Relaxed structures from a DFT study of a single Cu adatom on one layer of pseudomorphic Pd on W(110)

They can include metastable forms and reference structures, such as a clean host or a free molecule. Learned potentials proposed many of the starting structures, and made any amorphous part.

A clean slab (Pd16W48), relaxed in r2SCAN+rVV10 with the first 32 atoms held:
64
Lattice="10.9521 0 0 -3.6507 10.3257 0 0 0 22.2" pbc="T T F"
W 1.824 2.58 2
W 4.562 2.58 2
W 7.301 2.58 2
W 10.039 2.58 2
W 0.912 5.162 2
W 3.65 5.162 2
W 6.388 5.162 2
W 9.126 5.162 2
W -0.001 7.743 2
W 2.737 7.743 2
W 5.475 7.743 2
W 8.213 7.743 2
W -0.913 10.324 2
W 1.824 10.324 2
W 4.562 10.324 2
W 7.3 10.324 2
W 0.912 1.289 4.236
W 3.65 1.289 4.236
W 6.388 1.289 4.236
W 9.126 1.289 4.236
W -0.001 3.871 4.236
W 2.737 3.871 4.236
W 5.475 3.871 4.236
W 8.213 3.871 4.236
W -0.914 6.452 4.236
W 1.824 6.452 4.236
W 4.562 6.452 4.236
W 7.3 6.452 4.236
W -1.826 9.034 4.236
W 0.912 9.034 4.236
W 3.65 9.034 4.236
W 6.388 9.034 4.236
W 2.72 0.011 6.455
W 5.458 0.011 6.455
W 8.196 0.011 6.455
W 10.934 0.011 6.455
W 1.807 2.592 6.455
W 4.545 2.592 6.455
W 7.283 2.592 6.455
W 10.021 2.592 6.455
W 0.894 5.174 6.455
W 3.633 5.174 6.455
W 6.371 5.174 6.455
W 9.109 5.174 6.455
W -0.018 7.755 6.455
W 2.72 7.755 6.455
W 5.458 7.755 6.455
W 8.196 7.755 6.455
Pd 1.317 1.003 8.547
Pd 4.056 1.003 8.547
Pd 6.794 1.003 8.547
Pd 9.531 1.003 8.547
Pd 0.405 3.584 8.547
Pd 3.143 3.584 8.547
Pd 5.881 3.584 8.547
Pd 8.619 3.584 8.547
Pd -0.508 6.165 8.547
Pd 2.23 6.165 8.547
Pd 4.968 6.165 8.547
Pd 7.706 6.165 8.547
Pd -1.421 8.747 8.547
Pd 1.317 8.747 8.547
Pd 4.056 8.747 8.547
Pd 6.794 8.747 8.547

A clean slab (Pd16W48), relaxed in PBEsol with the first 32 atoms held:
64
Lattice="10.9275 0 0 -3.6425 10.3025 0 0 0 22.1501" pbc="T T F"
W 1.82 2.574 1.995
W 4.552 2.574 1.995
W 7.284 2.574 1.995
W 10.016 2.574 1.995
W 0.91 5.15 1.995
W 3.642 5.15 1.995
W 6.373 5.15 1.995
W 9.105 5.15 1.995
W -0.001 7.726 1.995
W 2.731 7.726 1.995
W 5.463 7.726 1.995
W 8.195 7.726 1.995
W -0.911 10.301 1.995
W 1.82 10.301 1.995
W 4.552 10.301 1.995
W 7.284 10.301 1.995
W 0.91 1.287 4.226
W 3.642 1.287 4.226
W 6.373 1.287 4.226
W 9.105 1.287 4.226
W -0.001 3.862 4.226
W 2.731 3.862 4.226
W 5.463 3.862 4.226
W 8.195 3.862 4.226
W -0.911 6.438 4.226
W 1.82 6.438 4.226
W 4.552 6.438 4.226
W 7.284 6.438 4.226
W -1.822 9.013 4.226
W 0.91 9.013 4.226
W 3.642 9.013 4.226
W 6.373 9.013 4.226
W 2.712 0.012 6.441
W 5.444 0.012 6.441
W 8.175 0.012 6.441
W 10.907 0.012 6.441
W 1.801 2.588 6.441
W 4.533 2.588 6.441
W 7.265 2.588 6.441
W 9.997 2.588 6.441
W 0.89 5.164 6.441
W 3.622 5.164 6.441
W 6.354 5.164 6.441
W 9.086 5.164 6.441
W -0.02 7.739 6.441
W 2.712 7.739 6.441
W 5.444 7.739 6.441
W 8.175 7.739 6.441
Pd 1.318 0.998 8.521
Pd 4.05 0.998 8.521
Pd 6.782 0.998 8.521
Pd 9.513 0.998 8.521
Pd 0.407 3.574 8.521
Pd 3.139 3.574 8.521
Pd 5.871 3.574 8.521
Pd 8.603 3.574 8.521
Pd -0.503 6.149 8.521
Pd 2.228 6.149 8.521
Pd 4.96 6.149 8.521
Pd 7.692 6.149 8.521
Pd -1.414 8.725 8.521
Pd 1.318 8.725 8.521
Pd 4.05 8.725 8.521
Pd 6.782 8.725 8.521

A clean slab (Pd16W48), relaxed in RPBE with the first 32 atoms held:
64
Lattice="11.0765 0 0 -3.6922 10.443 0 0 0 22.4522" pbc="T T F"
W 1.845 2.609 2.023
W 4.614 2.609 2.023
W 7.383 2.609 2.023
W 10.153 2.609 2.023
W 0.922 5.22 2.023
W 3.691 5.22 2.023
W 6.46 5.22 2.023
W 9.23 5.22 2.023
W -0.001 7.831 2.023
W 2.768 7.831 2.023
W 5.537 7.831 2.023
W 8.307 7.831 2.023
W -0.924 10.442 2.023
W 1.845 10.442 2.023
W 4.614 10.442 2.023
W 7.383 10.442 2.023
W 0.922 1.304 4.284
W 3.691 1.304 4.284
W 6.46 1.304 4.284
W 9.23 1.304 4.284
W -0.001 3.915 4.284
W 2.768 3.915 4.284
W 5.537 3.915 4.284
W 8.306 3.915 4.284
W -0.924 6.526 4.284
W 1.845 6.526 4.284
W 4.614 6.526 4.284
W 7.383 6.526 4.284
W -1.847 9.136 4.284
W 0.922 9.136 4.284
W 3.691 9.136 4.284
W 6.46 9.136 4.284
W 2.749 0.012 6.527
W 5.518 0.012 6.527
W 8.287 0.012 6.527
W 11.057 0.012 6.527
W 1.826 2.623 6.527
W 4.595 2.623 6.527
W 7.364 2.623 6.527
W 10.134 2.623 6.527
W 0.903 5.234 6.527
W 3.672 5.234 6.527
W 6.441 5.234 6.527
W 9.211 5.234 6.527
W -0.02 7.844 6.527
W 2.749 7.844 6.527
W 5.518 7.844 6.527
W 8.287 7.844 6.527
Pd 1.343 1.006 8.659
Pd 4.112 1.006 8.659
Pd 6.881 1.006 8.659
Pd 9.651 1.006 8.659
Pd 0.42 3.617 8.659
Pd 3.189 3.617 8.659
Pd 5.958 3.617 8.659
Pd 8.728 3.617 8.659
Pd -0.503 6.228 8.659
Pd 2.266 6.228 8.659
Pd 5.035 6.228 8.659
Pd 7.805 6.228 8.659
Pd -1.426 8.839 8.659
Pd 1.343 8.839 8.659
Pd 4.112 8.839 8.659
Pd 6.881 8.839 8.659
